Relaxed structures from a DFT study of CH3C(O)CHCHCHCH adsorbed on Rh(211)

They can include metastable forms and reference structures, such as a clean host or a free molecule. Learned potentials proposed many of the starting structures, and made any amorphous part.

A slab (C6H7ORh72), relaxed in rev-vdW-DF2 with the first 36 atoms held:
86
Lattice="10.4379 0 0 -2.0876 10.227 0 0 0 25" pbc="T T F"
Rh 9.394 0.852 6
Rh 7.307 2.557 6
Rh 5.219 4.261 6
Rh 3.131 5.966 6
Rh 1.044 7.67 6
Rh -1.044 9.375 6
Rh 3.479 0 6.778
Rh 1.392 1.704 6.778
Rh -0.696 3.409 6.778
Rh 7.654 5.114 6.778
Rh 5.567 6.818 6.778
Rh 3.479 8.523 6.778
Rh 5.915 0.852 7.556
Rh 3.827 2.557 7.556
Rh 1.74 4.261 7.556
Rh -0.348 5.966 7.556
Rh 8.002 7.67 7.556
Rh 5.915 9.375 7.556
Rh 0 0 8.334
Rh 8.35 1.704 8.334
Rh 6.263 3.409 8.334
Rh 4.175 5.114 8.334
Rh 2.088 6.818 8.334
Rh 0 8.523 8.334
Rh 2.436 0.852 9.112
Rh 0.348 2.557 9.112
Rh 8.698 4.261 9.112
Rh 6.611 5.966 9.112
Rh 4.523 7.67 9.112
Rh 2.436 9.375 9.112
Rh 6.959 0 9.89
Rh 4.871 1.704 9.89
Rh 2.783 3.409 9.89
Rh 0.696 5.114 9.89
Rh -1.392 6.818 9.89
Rh 6.959 8.523 9.89
Rh 9.384 0.849 10.65
Rh 3.123 5.957 10.641
Rh 7.281 2.549 10.674
Rh 5.217 4.245 10.651
Rh 1.03 7.659 10.652
Rh -1.051 9.365 10.652
Rh 1.371 1.685 11.396
Rh 9.717 3.386 11.396
Rh 7.623 5.081 11.409
Rh 5.546 6.799 11.398
Rh 3.472 8.49 11.429
Rh 1.382 10.2 11.398
Rh 5.934 0.85 12.222
Rh 3.835 2.555 12.168
Rh 1.74 4.253 12.178
Rh -0.365 5.968 12.177
Rh 7.969 7.678 12.198
Rh 5.906 9.369 12.169
Rh 4.144 5.102 12.944
Rh 10.423 0.007 13.041
Rh 8.337 1.71 13.034
Rh 2.057 6.801 13.02
Rh -0.019 8.536 13.033
Rh 6.244 3.441 13.277
Rh 2.4 0.834 13.68
Rh 0.337 2.544 13.699
Rh 8.731 4.245 13.696
Rh 6.626 5.989 13.71
Rh 2.391 9.34 13.685
Rh 4.444 7.601 13.828
Rh 0.675 5.067 14.415
Rh -1.375 6.797 14.416
Rh 6.946 8.512 14.448
Rh 4.835 10.189 14.44
Rh 4.791 1.646 14.463
Rh 2.831 3.421 14.476
C 5.777 4.131 15.422
C 4.546 3.327 15.565
C 5.85 5.602 15.615
C 4.647 6.435 15.687
H 3.697 5.902 15.818
H 6.645 3.646 15.897
C 4.592 7.832 16.035
O 5.67 8.647 16.108
H 6.684 5.926 16.257
H 2.481 7.773 16.517
H 4.262 3.088 16.616
H 3.226 9.399 16.64
C 3.389 8.322 16.804
H 3.573 8.165 17.882

A slab (C6H7ORh72), relaxed in rev-vdW-DF2 with the first 36 atoms held:
86
Lattice="10.4379 0 0 -2.0876 10.227 0 0 0 25" pbc="T T F"
Rh 9.394 0.852 6
Rh 7.307 2.557 6
Rh 5.219 4.261 6
Rh 3.131 5.966 6
Rh 1.044 7.67 6
Rh -1.044 9.375 6
Rh 3.479 0 6.778
Rh 1.392 1.704 6.778
Rh -0.696 3.409 6.778
Rh 7.654 5.114 6.778
Rh 5.567 6.818 6.778
Rh 3.479 8.523 6.778
Rh 5.915 0.852 7.556
Rh 3.827 2.557 7.556
Rh 1.74 4.261 7.556
Rh -0.348 5.966 7.556
Rh 8.002 7.67 7.556
Rh 5.915 9.375 7.556
Rh 0 0 8.334
Rh 8.35 1.704 8.334
Rh 6.263 3.409 8.334
Rh 4.175 5.114 8.334
Rh 2.088 6.818 8.334
Rh 0 8.523 8.334
Rh 2.436 0.852 9.112
Rh 0.348 2.557 9.112
Rh 8.698 4.261 9.112
Rh 6.611 5.966 9.112
Rh 4.523 7.67 9.112
Rh 2.436 9.375 9.112
Rh 6.959 0 9.89
Rh 4.871 1.704 9.89
Rh 2.783 3.409 9.89
Rh 0.696 5.114 9.89
Rh -1.392 6.818 9.89
Rh 6.959 8.523 9.89
Rh 9.39 0.852 10.65
Rh 1.032 7.655 10.641
Rh -1.054 9.372 10.648
Rh 7.295 2.546 10.652
Rh 5.211 4.251 10.658
Rh 3.127 5.951 10.659
Rh 1.379 1.692 11.388
Rh 9.716 3.397 11.396
Rh 7.615 5.102 11.431
Rh 5.548 6.799 11.422
Rh 3.468 8.489 11.406
Rh 1.373 10.2 11.397
Rh 5.919 0.843 12.174
Rh 3.828 2.571 12.185
Rh 1.733 4.263 12.181
Rh -0.371 5.979 12.192
Rh 7.993 7.662 12.179
Rh 5.926 9.364 12.184
Rh -0.001 0.008 13.026
Rh 8.351 1.694 13.042
Rh 6.273 3.383 13.015
Rh 2.046 6.834 12.993
Rh -0.009 8.528 13.013
Rh 4.146 5.122 13.136
Rh 2.425 0.833 13.691
Rh 0.329 2.53 13.689
Rh 8.714 4.25 13.697
Rh 2.416 9.373 13.698
Rh 4.469 7.66 13.803
Rh 6.648 5.9 13.866
Rh 4.825 1.659 14.412
Rh 2.708 3.317 14.431
Rh 0.679 5.048 14.409
Rh 6.936 8.506 14.445
Rh 4.813 10.195 14.409
Rh -1.323 6.832 14.468
C 4.193 6.044 15.004
C 5.398 5.471 15.605
H 3.241 5.99 15.564
H 5.351 4.404 15.868
C 6.543 6.178 16.054
C 6.588 7.618 16.334
O -1.454 7.561 16.355
H 7.341 5.578 16.506
C 7.872 8.247 16.536
H -1.671 10.186 16.725
H 5.701 8.089 16.771
C 8.015 9.568 17.238
H 7.063 10.112 17.276
H 8.371 9.389 18.267

A slab (C6H7ORh72), relaxed in rev-vdW-DF2 with the first 36 atoms held:
86
Lattice="10.4379 0 0 -2.0876 10.227 0 0 0 25" pbc="T T F"
Rh 9.394 0.852 6
Rh 7.307 2.557 6
Rh 5.219 4.261 6
Rh 3.131 5.966 6
Rh 1.044 7.67 6
Rh -1.044 9.375 6
Rh 3.479 0 6.778
Rh 1.392 1.704 6.778
Rh -0.696 3.409 6.778
Rh 7.654 5.114 6.778
Rh 5.567 6.818 6.778
Rh 3.479 8.523 6.778
Rh 5.915 0.852 7.556
Rh 3.827 2.557 7.556
Rh 1.74 4.261 7.556
Rh -0.348 5.966 7.556
Rh 8.002 7.67 7.556
Rh 5.915 9.375 7.556
Rh 0 0 8.334
Rh 8.35 1.704 8.334
Rh 6.263 3.409 8.334
Rh 4.175 5.114 8.334
Rh 2.088 6.818 8.334
Rh 0 8.523 8.334
Rh 2.436 0.852 9.112
Rh 0.348 2.557 9.112
Rh 8.698 4.261 9.112
Rh 6.611 5.966 9.112
Rh 4.523 7.67 9.112
Rh 2.436 9.375 9.112
Rh 6.959 0 9.89
Rh 4.871 1.704 9.89
Rh 2.783 3.409 9.89
Rh 0.696 5.114 9.89
Rh -1.392 6.818 9.89
Rh 6.959 8.523 9.89
Rh 9.39 0.848 10.641
Rh 7.297 2.543 10.646
Rh -1.06 9.362 10.647
Rh 5.21 4.25 10.658
Rh 3.123 5.953 10.68
Rh 1.042 7.65 10.665
Rh 1.373 1.685 11.392
Rh 9.723 3.387 11.396
Rh 7.632 5.096 11.408
Rh 5.552 6.797 11.385
Rh 3.465 8.486 11.418
Rh 1.371 10.199 11.394
Rh 5.91 0.847 12.169
Rh 3.82 2.571 12.179
Rh 1.732 4.269 12.184
Rh -0.338 5.966 12.187
Rh 8.019 7.656 12.199
Rh 5.91 9.366 12.174
Rh 8.347 1.698 13.029
Rh 6.259 3.395 13.017
Rh -0.001 8.531 13.006
Rh -2.088 10.225 13.022
Rh 4.163 5.095 13.123
Rh 2.058 6.831 13.259
Rh 2.418 0.843 13.687
Rh 0.319 2.512 13.688
Rh 8.656 4.221 13.683
Rh 6.657 5.975 13.729
Rh 2.422 9.421 13.697
Rh 4.548 7.708 13.79
Rh 6.94 0.01 14.418
Rh 4.834 1.679 14.414
Rh 2.72 3.311 14.425
Rh 6.966 8.561 14.415
Rh 0.616 4.971 14.459
Rh 9.041 6.804 14.469
C 4.565 5.872 14.936
C 2.295 6.938 15.436
H 5.443 5.479 15.51
C 3.772 6.874 15.585
H 1.865 7.922 15.702
C 1.571 5.839 16.105
O -0.536 7.013 16.276
C 0.182 5.922 16.492
H 4.188 7.349 16.489
H 2.18 5.087 16.622
H 9.011 4.678 17.184
H 0.197 3.994 17.495
C -0.392 4.92 17.462
H -0.407 5.37 18.469

A slab (C6H7ORh72), relaxed in rev-vdW-DF2 with the first 36 atoms held:
86
Lattice="10.4379 0 0 -2.0876 10.227 0 0 0 25" pbc="T T F"
Rh 9.394 0.852 6
Rh 7.307 2.557 6
Rh 5.219 4.261 6
Rh 3.131 5.966 6
Rh 1.044 7.67 6
Rh -1.044 9.375 6
Rh 3.479 0 6.778
Rh 1.392 1.704 6.778
Rh -0.696 3.409 6.778
Rh 7.654 5.114 6.778
Rh 5.567 6.818 6.778
Rh 3.479 8.523 6.778
Rh 5.915 0.852 7.556
Rh 3.827 2.557 7.556
Rh 1.74 4.261 7.556
Rh -0.348 5.966 7.556
Rh 8.002 7.67 7.556
Rh 5.915 9.375 7.556
Rh 0 0 8.334
Rh 8.35 1.704 8.334
Rh 6.263 3.409 8.334
Rh 4.175 5.114 8.334
Rh 2.088 6.818 8.334
Rh 0 8.523 8.334
Rh 2.436 0.852 9.112
Rh 0.348 2.557 9.112
Rh 8.698 4.261 9.112
Rh 6.611 5.966 9.112
Rh 4.523 7.67 9.112
Rh 2.436 9.375 9.112
Rh 6.959 0 9.89
Rh 4.871 1.704 9.89
Rh 2.783 3.409 9.89
Rh 0.696 5.114 9.89
Rh -1.392 6.818 9.89
Rh 6.959 8.523 9.89
Rh 7.303 2.539 10.647
Rh 5.21 4.253 10.635
Rh 3.117 5.96 10.641
Rh 9.393 0.844 10.654
Rh 1.031 7.66 10.652
Rh -1.052 9.365 10.657
Rh 1.377 1.683 11.402
Rh 9.725 3.388 11.406
Rh 7.623 5.096 11.42
Rh 5.545 6.804 11.434
Rh 3.473 8.495 11.431
Rh 1.38 10.2 11.402
Rh 5.907 0.849 12.18
Rh 3.831 2.551 12.176
Rh 1.745 4.251 12.186
Rh -0.36 5.975 12.176
Rh 7.976 7.651 12.185
Rh 5.921 9.373 12.175
Rh 4.157 5.108 12.942
Rh 10.434 0.005 13.044
Rh 8.354 1.694 13.035
Rh 6.278 3.384 12.977
Rh 2.057 6.826 13.017
Rh -0.017 8.534 13.041
Rh 2.428 0.852 13.703
Rh 0.38 2.565 13.712
Rh 8.707 4.256 13.695
Rh 2.413 9.404 13.694
Rh 6.58 5.913 13.808
Rh 4.449 7.603 13.828
Rh 0.662 5.09 14.414
Rh 9.029 6.786 14.42
Rh 4.899 1.697 14.45
Rh 2.787 3.461 14.461
Rh 6.956 8.516 14.5
Rh 4.876 10.206 14.488
C 4.476 6.526 15.735
O 4.611 3.527 15.765
C 5.688 5.708 15.821
H 3.523 5.999 15.863
C 5.57 8.873 15.911
C 5.645 4.278 15.987
C 4.45 7.938 15.99
H 7.029 2.629 16.144
H 6.519 6.174 16.367
H 3.515 8.318 16.425
C 6.826 3.599 16.626
H 7.73 4.221 16.579
H 5.864 9.467 16.798
H 6.579 3.407 17.685

A slab (C6H7ORh72), relaxed in rev-vdW-DF2 with the first 36 atoms held:
86
Lattice="10.4379 0 0 -2.0876 10.227 0 0 0 25" pbc="T T F"
Rh 9.394 0.852 6
Rh 7.307 2.557 6
Rh 5.219 4.261 6
Rh 3.131 5.966 6
Rh 1.044 7.67 6
Rh -1.044 9.375 6
Rh 3.479 0 6.778
Rh 1.392 1.704 6.778
Rh -0.696 3.409 6.778
Rh 7.654 5.114 6.778
Rh 5.567 6.818 6.778
Rh 3.479 8.523 6.778
Rh 5.915 0.852 7.556
Rh 3.827 2.557 7.556
Rh 1.74 4.261 7.556
Rh -0.348 5.966 7.556
Rh 8.002 7.67 7.556
Rh 5.915 9.375 7.556
Rh 0 0 8.334
Rh 8.35 1.704 8.334
Rh 6.263 3.409 8.334
Rh 4.175 5.114 8.334
Rh 2.088 6.818 8.334
Rh 0 8.523 8.334
Rh 2.436 0.852 9.112
Rh 0.348 2.557 9.112
Rh 8.698 4.261 9.112
Rh 6.611 5.966 9.112
Rh 4.523 7.67 9.112
Rh 2.436 9.375 9.112
Rh 6.959 0 9.89
Rh 4.871 1.704 9.89
Rh 2.783 3.409 9.89
Rh 0.696 5.114 9.89
Rh -1.392 6.818 9.89
Rh 6.959 8.523 9.89
Rh 5.215 4.254 10.645
Rh 9.383 0.842 10.656
Rh 7.301 2.541 10.662
Rh 3.123 5.96 10.652
Rh 1.031 7.66 10.659
Rh -1.056 9.364 10.656
Rh 1.367 1.69 11.426
Rh 9.746 3.372 11.443
Rh 7.644 5.085 11.402
Rh 5.551 6.803 11.393
Rh 3.458 8.516 11.393
Rh 1.363 10.216 11.418
Rh 5.89 0.877 12.214
Rh 3.825 2.555 12.156
Rh 1.758 4.248 12.199
Rh -0.333 5.957 12.2
Rh 8.007 7.66 12.181
Rh 5.901 9.382 12.178
Rh 8.334 1.704 13.047
Rh 6.245 3.409 13.028
Rh 4.184 5.126 13.012
Rh 2.094 6.819 13.022
Rh -0.001 8.508 13.038
Rh 8.329 10.207 13.005
Rh 2.399 0.8 13.746
Rh 8.647 4.267 13.687
Rh 6.591 5.969 13.698
Rh 4.52 7.666 13.697
Rh 2.437 9.355 13.687
Rh 0.307 2.524 13.837
Rh 8.992 6.781 14.422
Rh 6.916 8.485 14.414
Rh 4.836 10.184 14.424
Rh 4.816 1.67 14.458
Rh 2.856 3.526 14.519
Rh 0.643 5.121 14.478
C 0.946 1.444 15.796
H 0.317 0.55 15.871
C 2.37 1.09 15.869
O 3.338 2.063 15.998
C 0.216 2.666 16.012
C 1.94 4.546 15.969
H 9.61 2.49 16.294
C 0.709 3.996 16.393
H -0.084 9.238 16.362
H 1.636 9.721 16.412
H 2.481 5.314 16.534
C 0.608 10.049 16.631
H 0.137 4.493 17.189
H 2.616 0.02 17.715
